Relaxed structures from a DFT study of Nb at the coincidence interface of Cu(111) with β-Si3N4(0001)

They can include metastable forms and reference structures, such as a clean host or a free molecule. Learned potentials proposed many of the starting structures, and made any amorphous part.

A periodic cell (Cu107Nb), relaxed in r2SCAN:
108
Lattice="10.727 0 0 0 10.727 0 0 0 10.727" pbc="T T T"
Cu 3.578 0 0.001
Nb 7.151 0 0
Cu 10.724 -0.001 -0.001
Cu 1.787 1.788 0
Cu 5.313 1.835 0
Cu 8.987 1.835 0
Cu 0.019 3.596 0
Cu 3.554 3.596 0.002
Cu 7.151 3.57 0.001
Cu 1.787 5.363 0
Cu 5.364 5.363 0.001
Cu 8.937 5.363 -0.001
Cu 3.556 7.13 0
Cu 7.151 7.156 -0.001
Cu 1.787 8.939 0
Cu 5.314 8.891 0
Cu 8.988 8.892 0
Cu 1.786 -0.001 1.789
Cu 8.987 0 1.835
Cu 0.013 1.798 1.797
Cu 3.561 1.795 1.798
Cu 7.15 1.834 1.836
Cu 1.788 3.581 1.793
Cu 5.354 3.588 1.798
Cu 8.945 3.59 1.796
Cu 0.003 5.364 1.793
Cu 3.57 5.364 1.793
Cu 7.15 5.363 1.786
Cu 1.786 7.147 1.792
Cu 5.355 7.138 1.798
Cu 8.946 7.136 1.797
Cu 0.012 8.93 1.797
Cu 3.561 8.929 1.797
Cu 7.152 8.892 1.836
Cu 5.316 10.726 1.835
Cu 0.02 -0.001 3.596
Cu 3.554 -0.001 3.596
Cu 7.151 -0.001 3.572
Cu 1.786 1.793 3.581
Cu 5.354 1.796 3.59
Cu 8.946 1.797 3.588
Cu 0.002 3.581 3.58
Cu 3.57 3.58 3.58
Cu 7.151 3.596 3.595
Cu 1.787 5.364 3.579
Cu 5.359 5.362 3.58
Cu 8.943 5.364 3.581
Cu 0.003 7.147 3.58
Cu 3.572 7.146 3.581
Cu 7.149 7.131 3.596
Cu 1.788 8.932 3.582
Cu 5.354 8.93 3.59
Cu 8.946 8.931 3.589
Cu 1.787 0 5.364
Cu 5.362 0 5.365
Cu 8.939 -0.001 5.362
Cu 0.002 1.793 5.362
Cu 3.57 1.794 5.364
Cu 7.151 1.788 5.363
Cu 1.786 3.581 5.363
Cu 5.359 3.579 5.364
Cu 8.944 3.582 5.364
Cu 0.003 5.365 5.363
Cu 3.572 5.362 5.364
Cu 7.151 5.363 5.364
Cu 1.789 7.146 5.364
Cu 5.358 7.145 5.363
Cu 8.942 7.147 5.364
Cu 0.004 8.932 5.363
Cu 3.572 8.934 5.365
Cu 7.151 8.938 5.364
Cu 0.021 0 7.131
Cu 3.554 0 7.131
Cu 1.786 1.794 7.145
Cu 5.356 1.796 7.138
Cu 8.947 1.796 7.137
Cu 0.003 3.58 7.146
Cu 3.571 3.58 7.147
Cu 7.152 3.595 7.131
Cu 1.788 5.362 7.148
Cu 5.358 5.363 7.146
Cu 8.943 5.364 7.147
Cu 0.004 7.146 7.148
Cu 3.572 7.146 7.147
Cu 7.151 7.13 7.132
Cu 1.788 8.934 7.146
Cu 5.355 8.929 7.139
Cu 8.948 8.931 7.137
Cu 7.151 0 7.155
Cu 1.789 0 8.938
Cu 5.315 -0.001 8.892
Cu 8.986 0.001 8.893
Cu 0.013 1.797 8.93
Cu 3.563 1.797 8.93
Cu 7.15 1.835 8.891
Cu 1.788 3.579 8.935
Cu 5.355 3.591 8.93
Cu 8.946 3.588 8.929
Cu 0.005 5.362 8.934
Cu 3.572 5.363 8.934
Cu 7.152 5.364 8.941
Cu 1.787 7.145 8.934
Cu 5.356 7.136 8.932
Cu 8.948 7.139 8.929
Cu 0.013 8.931 8.929
Cu 3.562 8.929 8.93
Cu 7.152 8.893 8.892
Cu 0.02 7.131 10.726

A periodic cell (Cu108Nb), relaxed in r2SCAN:
109
Lattice="10.727 0 0 0 10.727 0 0 0 10.727" pbc="T T T"
Cu 3.542 0.016 0.01
Cu 8.965 1.785 0.012
Cu 0.011 3.554 0.011
Cu 3.745 3.75 0.034
Cu 8.768 8.766 0.033
Cu 1.768 8.973 0.006
Nb 0.892 0.881 0.904
Cu 8.76 3.755 1.747
Cu 3.753 8.763 1.741
Cu 5.35 0.004 1.783
Cu 8.965 0.021 1.77
Cu 3.544 1.776 1.771
Cu 7.156 1.793 1.784
Cu 1.773 3.551 1.773
Cu 5.389 3.586 1.812
Cu 3.576 5.401 1.813
Cu 7.105 5.411 1.796
Cu 10.725 5.357 1.784
Cu 5.407 7.111 1.794
Cu 8.931 7.125 1.814
Cu 1.784 7.169 1.783
Cu 7.12 8.94 1.812
Cu 0.009 8.974 1.769
Cu 10.311 2.217 2.2
Cu 2.214 10.304 2.207
Cu 0.013 0.017 3.542
Cu 1.774 1.778 3.544
Cu 5.391 1.824 3.578
Cu 3.564 3.575 3.565
Cu 7.133 3.607 3.599
Cu 1.815 5.402 3.575
Cu 5.358 5.367 3.591
Cu 8.911 5.383 3.599
Cu 3.598 7.142 3.598
Cu 10.692 7.125 3.576
Cu 7.151 7.158 3.59
Cu 5.376 8.918 3.597
Cu 8.944 8.954 3.565
Cu 7.117 10.703 3.576
Cu 8.762 1.755 3.742
Cu 0.039 3.756 3.75
Cu 3.751 0.047 3.751
Cu 1.742 8.767 3.751
Cu 10.725 1.793 5.349
Cu 1.784 0.004 5.35
Cu 3.577 1.824 5.393
Cu 7.105 1.804 5.403
Cu 1.815 3.586 5.39
Cu 5.358 3.599 5.359
Cu 8.911 3.607 5.375
Cu 3.591 5.368 5.358
Cu 7.138 5.379 5.369
Cu 10.713 5.413 5.405
Cu 1.795 7.111 5.407
Cu 5.37 7.15 5.369
Cu 8.918 7.159 5.359
Cu 3.597 8.918 5.376
Cu 7.151 8.926 5.358
Cu 10.693 8.94 5.393
Cu 5.404 10.72 5.406
Cu 8.932 10.703 5.391
Cu 5.401 1.804 7.107
Cu 8.933 1.823 7.115
Cu 3.599 3.607 7.133
Cu 7.149 3.599 7.149
Cu 10.695 3.585 7.115
Cu 1.797 5.411 7.106
Cu 5.37 5.379 7.138
Cu 8.917 5.367 7.149
Cu 7.139 7.147 7.138
Cu 10.712 7.112 7.106
Cu 3.59 7.158 7.15
Cu 1.812 8.94 7.118
Cu 5.359 8.926 7.15
Cu 8.91 8.919 7.133
Cu 3.574 10.704 7.118
Cu 7.104 10.722 7.103
Cu 10.724 0.006 7.159
Cu 1.783 1.793 7.155
Cu 8.76 0.047 8.755
Cu 3.739 1.757 8.764
Cu 1.747 3.751 8.762
Cu 0.031 8.769 8.765
Cu 7.119 1.824 8.93
Cu 5.375 3.607 8.909
Cu 8.944 3.575 8.942
Cu 3.597 5.382 8.91
Cu 7.15 5.367 8.917
Cu 10.695 5.397 8.93
Cu 1.814 7.125 8.929
Cu 8.909 7.138 8.909
Cu 5.36 7.158 8.917
Cu 7.135 8.92 8.909
Cu 3.565 8.953 8.942
Cu 5.391 10.704 8.931
Cu 1.767 0.02 8.963
Cu 0.01 1.784 8.963
Cu 2.192 2.208 10.313
Cu 10.3 10.324 10.3
Cu 7.162 0.006 10.722
Cu 5.351 1.792 10.723
Cu 7.115 3.586 10.693
Cu 1.784 5.358 10.723
Cu 5.402 5.41 10.712
Cu 8.931 5.398 10.693
Cu 3.577 7.126 10.69
Cu 7.106 7.112 10.712
Cu 10.725 7.163 10.724
Cu 5.394 8.94 10.691

A periodic cell (Cu59N32NbSi24), relaxed in r2SCAN with the first 23 atoms held:
116
Lattice="7.5849 0 0 -3.7924 6.5687 0 0 0 25.8632" pbc="T T T"
N 2.398 0.211 22.353
N 6.218 1.977 22.353
Si 0.215 2.674 22.405
N 0.006 4.386 22.438
N 2.779 4.402 22.353
Si -1.581 5.061 22.405
Si 1.384 5.423 22.405
Si 2.376 1.151 23.797
Si 5.415 1.488 23.797
N 1.024 2.183 23.835
N 3.799 2.197 23.798
Si 3.604 3.951 23.797
N -2.411 4.607 23.835
N 1.406 6.37 23.835
Cu 0.073 2.855 25.473
Cu -1.353 5.094 25.473
Cu 1.299 5.21 25.473
Cu 3.699 0.677 25.832
Cu 5.165 2.87 25.832
Cu 2.532 3.043 25.832
Cu 1.276 0.68 25.851
Cu 6.373 0.77 25.851
Cu 3.747 5.14 25.851
Cu 0.008 4.343 1.665
Cu 1.272 2.168 1.944
Cu 5.074 4.34 1.949
Cu 1.263 6.519 1.934
Cu -1.215 2.173 1.961
Cu 3.798 2.151 1.976
Cu 2.5 4.37 1.967
Cu -1.263 6.479 1.952
Cu 3.8 6.537 2.001
Cu 0.012 1.395 4.015
Cu 2.529 1.373 4.005
Cu 5.071 1.384 3.995
Cu -1.243 3.585 3.968
Cu 1.254 3.582 3.972
Cu 3.793 3.582 4.006
Cu 0.01 5.737 3.958
Cu -2.521 5.76 4.02
Cu 2.527 5.764 4.012
Cu 3.797 0.607 6.035
Cu 6.328 0.615 6.047
Cu 5.063 2.814 6.044
Cu -1.259 4.989 6.044
Cu 1.26 0.622 6.069
Cu 0.008 2.81 6.054
Cu 2.522 2.815 6.057
Cu 1.271 4.99 6.053
Cu 3.79 4.999 6.071
Cu 1.274 2.043 8.141
Cu 3.784 2.038 8.095
Cu 6.322 2.029 8.087
Cu 0.022 4.214 8.083
Cu 5.039 4.231 8.108
Cu -1.279 6.426 8.09
Cu 1.282 6.421 8.082
Cu 3.785 6.42 8.139
Cu 2.536 4.229 8.169
Cu 0.006 5.62 10.038
Cu 5.06 1.288 10.124
Cu -1.233 3.488 10.071
Cu -0.013 1.319 10.189
Cu 2.534 1.26 10.211
Cu -2.523 5.635 10.159
Cu 2.505 5.644 10.247
Cu 3.775 3.419 10.256
Cu 1.285 3.454 10.278
Cu 3.967 0.286 12.062
Cu 1.144 0.517 12.139
Cu 5.293 2.798 12.127
Cu 6.318 0.493 12.219
Cu 3.98 4.882 12.216
Nb 2.714 2.468 12.724
N -0.07 4.475 13.549
N 2.493 0.374 13.614
N 6.315 1.998 13.621
Si 0.274 2.754 13.601
Si -1.689 5.157 13.56
Si 1.354 5.509 13.606
N 2.657 4.341 13.693
N 3.813 2.275 14.894
Si 5.444 1.547 15.031
N 1.041 2.212 15.14
Si 3.598 4.017 15.11
N -2.434 4.749 15.11
N 1.408 6.41 15.123
Si 2.428 1.194 15.158
N 6.195 2.017 16.533
N 0.008 4.42 16.527
N 2.439 0.261 16.585
Si 0.203 2.709 16.567
N 2.79 4.434 16.571
Si -1.568 5.111 16.562
Si 1.389 5.457 16.563
Si 2.416 1.205 18.036
Si 5.385 1.542 17.998
N 1.004 2.201 18.018
N 3.8 2.234 17.965
Si 3.605 3.949 18.017
N -2.402 4.656 18.008
N 1.418 6.39 18.017
N 2.398 0.244 19.465
N 6.205 1.989 19.455
Si 0.202 2.692 19.481
N 0.009 4.407 19.464
N 2.795 4.423 19.462
Si -1.574 5.091 19.476
Si 1.393 5.439 19.475
Si 2.41 1.18 20.925
Si 5.382 1.518 20.914
N 1.01 2.194 20.921
N 3.798 2.208 20.918
Si 3.605 3.925 20.916
N -2.401 4.627 20.917
N 1.41 6.368 20.925

A periodic cell (Cu59N32NbSi24), relaxed in r2SCAN with the first 23 atoms held:
116
Lattice="7.5849 0 0 -3.7924 6.5687 0 0 0 25.8632" pbc="T T T"
N 2.398 0.211 22.353
N 6.218 1.977 22.353
Si 0.215 2.674 22.405
N 0.006 4.386 22.438
N 2.779 4.402 22.353
Si -1.581 5.061 22.405
Si 1.384 5.423 22.405
Si 2.376 1.151 23.797
Si 5.415 1.488 23.797
N 1.024 2.183 23.835
N 3.799 2.197 23.798
Si 3.604 3.951 23.797
N -2.411 4.607 23.835
N 1.406 6.37 23.835
Cu 0.073 2.855 25.473
Cu -1.353 5.094 25.473
Cu 1.299 5.21 25.473
Cu 3.699 0.677 25.832
Cu 5.165 2.87 25.832
Cu 2.532 3.043 25.832
Cu 1.276 0.68 25.851
Cu 6.373 0.77 25.851
Cu 3.747 5.14 25.851
Cu 0.022 4.394 1.662
Cu 5.069 0.004 1.94
Cu 1.284 2.216 1.94
Cu -2.489 4.392 1.933
Cu 0.018 0.014 1.996
Cu -1.194 2.225 1.952
Cu 3.813 2.206 1.969
Cu 2.512 4.422 1.957
Cu -1.248 6.532 1.954
Cu 0.037 1.491 4.005
Cu 2.558 1.468 3.984
Cu 5.099 1.485 3.989
Cu -1.213 3.688 3.961
Cu 1.273 3.684 3.957
Cu 3.825 3.683 3.982
Cu 0.033 5.841 3.964
Cu -2.492 5.856 4.007
Cu 2.551 5.863 4.01
Cu 1.309 0.764 6.047
Cu 3.837 0.755 6.035
Cu 6.366 0.765 6.045
Cu 2.565 2.95 5.993
Cu 0.039 2.96 6.047
Cu 5.105 2.964 6.032
Cu 1.295 5.142 6.046
Cu 3.84 5.145 6.042
Cu -1.218 5.144 6.055
Cu 2.591 4.396 8.044
Cu 0.066 0.043 8.087
Cu 2.581 0.047 8.127
Cu 5.117 0.048 8.09
Cu -1.227 2.231 8.096
Cu 1.329 2.234 8.068
Cu 3.835 2.236 8.061
Cu -2.481 4.431 8.113
Cu 0.042 4.42 8.116
Cu 0.066 1.556 10.107
Cu 1.322 3.705 10.113
Cu 2.611 5.809 10.072
Cu 2.586 1.542 10.17
Cu 5.071 1.522 10.16
Cu -1.209 3.716 10.164
Cu 3.853 3.684 10.152
Cu -2.449 5.915 10.22
Cu 0.1 5.878 10.153
Cu 3.736 0.654 12.216
Nb 6.337 0.701 12.188
Cu 1.276 0.945 12.232
Cu 5.162 3.038 12.223
Cu 2.496 3.072 12.209
Cu 3.998 5.117 12.204
N -0.021 4.348 13.529
Si 0.287 2.638 13.63
N 2.713 4.476 13.646
Si -1.652 4.992 13.614
Si 1.285 5.494 13.65
N 2.446 0.145 13.66
N 6.197 2.022 13.698
N 3.756 2.221 15.004
Si 2.404 1.136 15.08
Si 5.329 1.529 15.134
N 1.008 2.161 15.136
Si 3.558 3.946 15.077
N -2.433 4.605 15.135
N 1.348 6.384 15.169
N -0.012 4.38 16.542
N 2.386 0.222 16.56
N 6.183 1.973 16.571
Si 0.186 2.667 16.571
N 2.772 4.405 16.561
Si -1.594 5.07 16.567
Si 1.369 5.415 16.589
Si 2.399 1.165 18.009
Si 5.367 1.511 18.026
N 0.995 2.176 18.02
N 3.784 2.197 17.997
Si 3.587 3.913 18.008
N -2.419 4.62 18.023
N 1.399 6.36 18.038
N 2.383 0.222 19.463
N 6.202 1.967 19.469
Si 0.198 2.672 19.479
N -0.002 4.385 19.479
N 2.784 4.399 19.466
Si -1.587 5.069 19.476
Si 1.382 5.414 19.486
Si 2.405 1.169 20.912
Si 5.377 1.507 20.917
N 1.008 2.184 20.926
N 3.794 2.196 20.933
Si 3.601 3.912 20.912
N -2.407 4.616 20.929
N 1.405 6.358 20.932

A periodic cell (Cu60N32NbSi24, net moment 1.1 μB), relaxed in r2SCAN with the first 23 atoms held:
117
Lattice="7.5849 0 0 -3.7924 6.5687 0 0 0 25.8632" pbc="T T T"
N 2.398 0.211 22.353
N 6.218 1.977 22.353
Si 0.215 2.674 22.405
N 0.006 4.386 22.438
N 2.779 4.402 22.353
Si -1.581 5.061 22.405
Si 1.384 5.423 22.405
Si 2.376 1.151 23.797
Si 5.415 1.488 23.797
N 1.024 2.183 23.835
N 3.799 2.197 23.798
Si 3.604 3.951 23.797
N -2.411 4.607 23.835
N 1.406 6.37 23.835
Cu 0.073 2.855 25.473
Cu -1.353 5.094 25.473
Cu 1.299 5.21 25.473
Cu 3.699 0.677 25.832
Cu 5.165 2.87 25.832
Cu 2.532 3.043 25.832
Cu 1.276 0.68 25.851
Cu 6.373 0.77 25.851
Cu 3.747 5.14 25.851
Cu 0.006 4.386 1.659
Cu 1.266 2.209 1.933
Cu -2.509 4.384 1.933
Cu 1.261 6.564 1.934
Cu 0.006 0.007 1.995
Cu -1.211 2.216 1.954
Cu 3.798 2.197 1.963
Cu 2.494 4.417 1.953
Cu -1.264 6.525 1.953
Cu 1.244 3.667 3.95
Cu 0.008 1.476 4.006
Cu 2.527 1.459 3.979
Cu 5.069 1.47 3.979
Cu -1.244 3.674 3.953
Cu 3.789 3.667 3.978
Cu -2.523 5.84 4.005
Cu 0.006 5.824 3.952
Cu 2.521 5.849 4.005
Cu 1.267 0.74 6.039
Cu 3.8 0.73 6.011
Cu 6.32 0.743 6.039
Cu -0.001 2.939 6.039
Cu 2.517 2.928 6.01
Cu 5.061 2.941 6.01
Cu -1.256 5.117 6.039
Cu 1.257 5.113 6.039
Cu 3.79 5.117 6.037
Cu 3.79 2.2 8.044
Cu -0.004 0.011 8.08
Cu 2.54 0.025 8.079
Cu 5.067 0.011 8.078
Cu 1.253 2.191 8.078
Cu 6.298 2.208 8.079
Cu -2.538 4.403 8.077
Cu -0.005 4.391 8.104
Cu 2.527 4.371 8.08
Cu -0.087 1.489 10.12
Cu 2.533 1.512 10.126
Cu 5.013 1.462 10.129
Cu 1.232 3.636 10.126
Cu 3.816 3.634 10.125
Cu -1.281 3.698 10.124
Cu 0.03 5.844 10.123
Cu 2.548 5.771 10.12
Cu -2.48 5.915 10.117
Cu 6.127 0.522 12.095
Cu 1.17 1.017 12.093
Cu 4.079 5.061 12.094
Cu 3.686 0.646 12.185
Cu 5.194 2.888 12.185
Cu 2.498 3.069 12.184
Si 0.333 2.675 13.529
N 0.003 4.39 13.538
Si -1.647 4.96 13.527
Si 1.323 5.532 13.529
N 2.323 0.135 13.72
N 6.319 1.959 13.722
N 2.743 4.506 13.721
Nb 0.002 0.01 14.222
N 3.795 2.199 15.013
Si 2.467 1.127 15.106
Si 5.388 1.585 15.107
N 0.989 2.062 15.126
Si 3.532 3.885 15.106
N -2.505 4.698 15.125
N 1.524 6.406 15.126
N 0.003 4.388 16.483
N 2.438 0.218 16.579
N 6.19 2.013 16.58
Si 0.203 2.672 16.568
N 2.76 4.365 16.58
Si -1.583 5.073 16.567
Si 1.39 5.419 16.568
Si 2.415 1.169 18.03
Si 5.379 1.516 18.031
N 1.005 2.175 18.014
N 3.796 2.198 17.996
Si 3.597 3.909 18.031
N -2.412 4.627 18.013
N 1.42 6.361 18.014
N 0.005 4.387 19.448
N 2.39 0.224 19.467
N 6.21 1.966 19.468
Si 0.204 2.672 19.481
N 2.791 4.403 19.468
Si -1.58 5.072 19.48
Si 1.39 5.417 19.481
Si 2.409 1.17 20.925
Si 5.381 1.508 20.926
N 1.012 2.188 20.919
N 3.798 2.197 20.919
Si 3.603 3.913 20.925
N -2.402 4.614 20.919
N 1.405 6.358 20.92

A periodic cell (Cu59N32NbSi24, net moment 0.6 μB), relaxed in r2SCAN with the first 23 atoms held:
116
Lattice="7.5849 0 0 -3.7924 6.5687 0 0 0 25.8632" pbc="T T T"
N 2.398 0.211 22.353
N 6.218 1.977 22.353
Si 0.215 2.674 22.405
N 0.006 4.386 22.438
N 2.779 4.402 22.353
Si -1.581 5.061 22.405
Si 1.384 5.423 22.405
Si 2.376 1.151 23.797
Si 5.415 1.488 23.797
N 1.024 2.183 23.835
N 3.799 2.197 23.798
Si 3.604 3.951 23.797
N -2.411 4.607 23.835
N 1.406 6.37 23.835
Cu 0.073 2.855 25.473
Cu -1.353 5.094 25.473
Cu 1.299 5.21 25.473
Cu 3.699 0.677 25.832
Cu 5.165 2.87 25.832
Cu 2.532 3.043 25.832
Cu 1.276 0.68 25.851
Cu 6.373 0.77 25.851
Cu 3.747 5.14 25.851
Cu -0.023 4.403 1.67
Cu 1.235 2.227 1.947
Cu 5.023 0.016 1.952
Cu 7.565 0.021 2.007
Cu -1.246 2.23 1.973
Cu 3.767 2.215 1.981
Cu -2.537 4.398 1.954
Cu 2.463 4.433 1.96
Cu -1.291 6.548 1.973
Cu -0.051 1.509 4.029
Cu 2.468 1.5 4.018
Cu 5.008 1.504 4.013
Cu -1.301 3.704 3.988
Cu 1.188 3.703 3.976
Cu 3.726 3.701 4.012
Cu -2.58 5.876 4.038
Cu -0.051 5.863 3.99
Cu 2.464 5.885 4.025
Cu 1.169 0.802 6.088
Cu 3.71 0.785 6.062
Cu 6.236 0.789 6.073
Cu -0.079 2.983 6.083
Cu 2.426 2.987 6.084
Cu 4.971 2.987 6.054
Cu -1.342 5.166 6.077
Cu 1.179 5.164 6.085
Cu 3.693 5.171 6.082
Cu 2.397 0.097 8.11
Cu 4.96 0.083 8.122
Cu 7.456 0.075 8.145
Cu 3.681 2.272 8.119
Cu 6.2 2.256 8.113
Cu -0.087 4.44 8.142
Cu 4.918 4.469 8.104
Cu 1.148 2.287 8.208
Cu 2.394 4.44 8.219
Cu -1.415 3.768 10.069
Cu -0.139 5.93 10.07
Cu 4.933 1.534 10.198
Cu -0.147 1.573 10.218
Cu 2.438 1.61 10.21
Cu 3.656 3.715 10.231
Cu -2.643 5.962 10.192
Cu 2.376 5.865 10.252
Nb 0.919 3.768 11.172
Cu 3.804 0.536 12.185
Cu 6.25 0.61 12.236
Cu 1.232 0.966 12.214
Cu 5.34 3.026 12.177
Cu 3.976 5.138 12.23
Cu 2.881 2.832 12.496
N 0.083 4.354 13.334
N 2.459 0.126 13.636
Si 0.301 2.595 13.616
Si -1.624 4.987 13.561
Si 1.441 5.505 13.612
N 6.263 2.008 13.665
N 2.779 4.425 13.696
N 3.808 2.186 14.964
Si 2.441 1.113 15.063
Si 5.408 1.519 15.075
N 1.058 2.159 15.119
Si 3.631 3.913 15.097
N -2.351 4.564 15.11
N 1.409 6.368 15.121
N 2.422 0.21 16.548
N 6.222 1.956 16.55
N 0.042 4.367 16.494
Si 0.224 2.65 16.553
N 2.832 4.399 16.557
Si -1.542 5.056 16.552
Si 1.422 5.402 16.556
Si 2.429 1.157 18.001
Si 5.399 1.499 18.003
N 1.024 2.168 18.01
N 3.815 2.188 17.979
Si 3.628 3.906 18.011
N -2.375 4.606 18.009
N 1.428 6.346 18.009
N 2.404 0.219 19.457
N 6.221 1.956 19.456
Si 0.217 2.663 19.469
N 0.022 4.378 19.462
N 2.811 4.398 19.456
Si -1.562 5.064 19.472
Si 1.405 5.409 19.47
Si 2.415 1.167 20.911
Si 5.389 1.503 20.91
N 1.016 2.182 20.924
N 3.805 2.194 20.925
Si 3.611 3.911 20.914
N -2.394 4.613 20.921
N 1.416 6.352 20.92

A periodic cell (Cu59N32NbSi24), relaxed in r2SCAN with the first 23 atoms held:
116
Lattice="7.5849 0 0 -3.7924 6.5687 0 0 0 25.8632" pbc="T T T"
N 2.398 0.211 22.353
N 6.218 1.977 22.353
Si 0.215 2.674 22.405
N 0.006 4.386 22.438
N 2.779 4.402 22.353
Si -1.581 5.061 22.405
Si 1.384 5.423 22.405
Si 2.376 1.151 23.797
Si 5.415 1.488 23.797
N 1.024 2.183 23.835
N 3.799 2.197 23.798
Si 3.604 3.951 23.797
N -2.411 4.607 23.835
N 1.406 6.37 23.835
Cu 0.073 2.855 25.473
Cu -1.353 5.094 25.473
Cu 1.299 5.21 25.473
Cu 3.699 0.677 25.832
Cu 5.165 2.87 25.832
Cu 2.532 3.043 25.832
Cu 1.276 0.68 25.851
Cu 6.373 0.77 25.851
Cu 3.747 5.14 25.851
Cu -0.021 4.386 1.669
Cu 1.231 2.215 1.931
Cu 5.044 4.38 1.948
Cu 1.234 6.566 1.943
Cu 7.568 0.006 1.999
Cu -1.246 2.213 1.967
Cu 3.773 2.198 1.974
Cu 2.467 4.416 1.954
Cu -1.29 6.523 1.951
Cu -0.05 1.477 4.013
Cu 2.466 1.46 3.97
Cu 5.013 1.469 4.005
Cu -1.303 3.671 3.976
Cu 1.188 3.67 3.962
Cu 3.733 3.667 4.005
Cu -2.575 5.84 4.016
Cu -0.051 5.827 3.968
Cu 2.47 5.851 4.01
Cu 1.178 0.745 6.043
Cu 3.704 0.744 6.02
Cu 2.439 2.922 6.024
Cu 1.18 5.121 6.049
Cu 6.245 0.744 6.064
Cu -0.082 2.936 6.063
Cu 4.986 2.939 6.058
Cu -1.341 5.118 6.062
Cu 3.716 5.126 6.059
Cu 2.403 0.037 8.09
Cu 4.939 0.038 8.075
Cu 7.477 0.019 8.139
Cu 1.158 2.188 8.103
Cu 3.688 2.208 8.091
Cu 6.219 2.2 8.142
Cu -0.104 4.388 8.111
Cu 2.434 4.368 8.085
Cu 4.944 4.405 8.125
Cu 1.095 3.606 10.15
Cu -0.21 5.845 10.089
Cu 2.423 1.505 10.197
Cu 4.913 1.529 10.206
Cu 3.709 3.648 10.215
Cu -1.385 3.691 10.164
Cu -2.641 5.876 10.201
Cu -0.119 1.498 10.253
Nb 2.301 5.83 10.319
Cu 3.787 0.571 12.199
Cu 2.358 3.038 12.218
Cu 6.243 0.689 12.321
Cu 1.17 0.874 12.255
Cu 5.168 2.981 12.279
Cu 3.986 5.092 12.278
N 0.039 4.419 13.526
N 2.438 0.173 13.64
Si -1.602 5.018 13.638
Si 1.418 5.501 13.615
N 6.275 2.095 13.704
Si 0.312 2.697 13.652
N 2.739 4.374 13.669
N 3.825 2.194 15.006
Si 2.443 1.151 15.077
Si 5.424 1.542 15.099
N 1.061 2.189 15.143
Si 3.603 3.907 15.09
N -2.401 4.61 15.139
N 1.443 6.389 15.122
N 0.026 4.393 16.532
N 2.42 0.229 16.556
N 6.228 1.978 16.575
Si 0.226 2.678 16.574
N 2.807 4.396 16.559
Si -1.56 5.078 16.57
Si 1.414 5.421 16.559
Si 2.429 1.17 18.008
Si 5.398 1.513 18.014
N 1.027 2.184 18.027
N 3.814 2.2 18
Si 3.614 3.915 18.01
N -2.393 4.625 18.022
N 1.428 6.361 18.017
N 2.403 0.226 19.463
N 6.221 1.966 19.469
Si 0.216 2.674 19.478
N 0.015 4.388 19.477
N 2.802 4.404 19.462
Si -1.569 5.073 19.478
Si 1.399 5.418 19.472
Si 2.414 1.171 20.912
Si 5.386 1.506 20.911
N 1.017 2.186 20.931
N 3.803 2.198 20.935
Si 3.608 3.914 20.911
N -2.398 4.618 20.927
N 1.413 6.357 20.927

A periodic cell (Cu59N32NbSi24), relaxed in r2SCAN with the first 23 atoms held:
116
Lattice="7.5849 0 0 -3.7924 6.5687 0 0 0 25.8632" pbc="T T T"
N 2.398 0.211 22.353
N 6.218 1.977 22.353
Si 0.215 2.674 22.405
N 0.006 4.386 22.438
N 2.779 4.402 22.353
Si -1.581 5.061 22.405
Si 1.384 5.423 22.405
Si 2.376 1.151 23.797
Si 5.415 1.488 23.797
N 1.024 2.183 23.835
N 3.799 2.197 23.798
Si 3.604 3.951 23.797
N -2.411 4.607 23.835
N 1.406 6.37 23.835
Cu 0.073 2.855 25.473
Cu -1.353 5.094 25.473
Cu 1.299 5.21 25.473
Cu 3.699 0.677 25.832
Cu 5.165 2.87 25.832
Cu 2.532 3.043 25.832
Cu 1.276 0.68 25.851
Cu 6.373 0.77 25.851
Cu 3.747 5.14 25.851
Cu -0.006 4.389 1.663
Cu 5.038 0.001 1.945
Cu 1.25 2.214 1.937
Cu -2.531 4.387 1.937
Cu 7.578 0.01 2.003
Cu -1.229 2.212 1.955
Cu 3.784 2.2 1.972
Cu 2.479 4.419 1.959
Cu -1.277 6.529 1.957
Cu -1.273 3.679 3.932
Cu -0.023 1.483 4.014
Cu 2.498 1.467 3.99
Cu 5.043 1.478 4.002
Cu 1.219 3.678 3.964
Cu 3.76 3.676 3.999
Cu -2.553 5.848 4.015
Cu -0.019 5.834 3.97
Cu 2.494 5.859 4.023
Cu 3.759 0.739 6.029
Cu 1.213 0.75 6.047
Cu 2.477 2.947 6.031
Cu -0.061 2.958 6.024
Cu 5.031 2.956 6.024
Cu -1.303 5.113 6.026
Cu 6.283 0.752 6.083
Cu 1.225 5.129 6.072
Cu 3.75 5.136 6.079
Cu 1.162 2.23 8.047
Cu 3.765 2.226 8.046
Cu 5.007 0.03 8.135
Cu 6.259 2.213 8.134
Cu -0.065 4.408 8.104
Cu 2.487 4.405 8.146
Cu 4.998 4.411 8.115
Cu -1.337 6.563 8.052
Cu 7.527 0.026 8.172
Cu 1.158 3.735 10.149
Cu -0.056 5.853 10.147
Cu -0.107 1.512 10.248
Nb 2.454 1.544 10.152
Cu 5.009 1.477 10.217
Cu -1.316 3.701 10.166
Cu 3.791 3.705 10.217
Cu 2.457 5.84 10.265
Cu -2.565 5.853 10.254
Cu 2.4 3.048 12.245
Cu 6.212 0.619 12.267
Cu 3.759 0.653 12.269
Cu 1.164 0.87 12.302
Cu 5.117 2.977 12.267
Cu 3.928 5.122 12.277
N 0.02 4.409 13.505
Si 0.295 2.696 13.648
Si -1.631 4.993 13.625
Si 1.39 5.505 13.634
N 2.418 0.145 13.672
N 6.268 2.055 13.659
N 2.717 4.4 13.695
N 3.811 2.194 14.995
Si 2.431 1.146 15.088
Si 5.415 1.538 15.085
N 1.049 2.191 15.137
Si 3.586 3.911 15.097
N -2.408 4.591 15.139
N 1.417 6.391 15.14
N 0.017 4.392 16.531
N 2.404 0.226 16.562
N 6.219 1.978 16.563
Si 0.216 2.678 16.572
N 2.798 4.396 16.568
Si -1.57 5.073 16.568
Si 1.404 5.422 16.568
Si 2.42 1.169 18.012
Si 5.391 1.514 18.009
N 1.019 2.184 18.025
N 3.806 2.198 17.995
Si 3.608 3.914 18.014
N -2.398 4.62 18.023
N 1.422 6.362 18.023
N 2.397 0.225 19.464
N 6.216 1.967 19.465
Si 0.211 2.674 19.478
N 0.012 4.388 19.477
N 2.798 4.403 19.465
Si -1.573 5.072 19.477
Si 1.396 5.418 19.477
Si 2.412 1.171 20.913
Si 5.384 1.508 20.911
N 1.014 2.186 20.929
N 3.801 2.197 20.933
Si 3.607 3.914 20.913
N -2.4 4.617 20.927
N 1.412 6.358 20.928
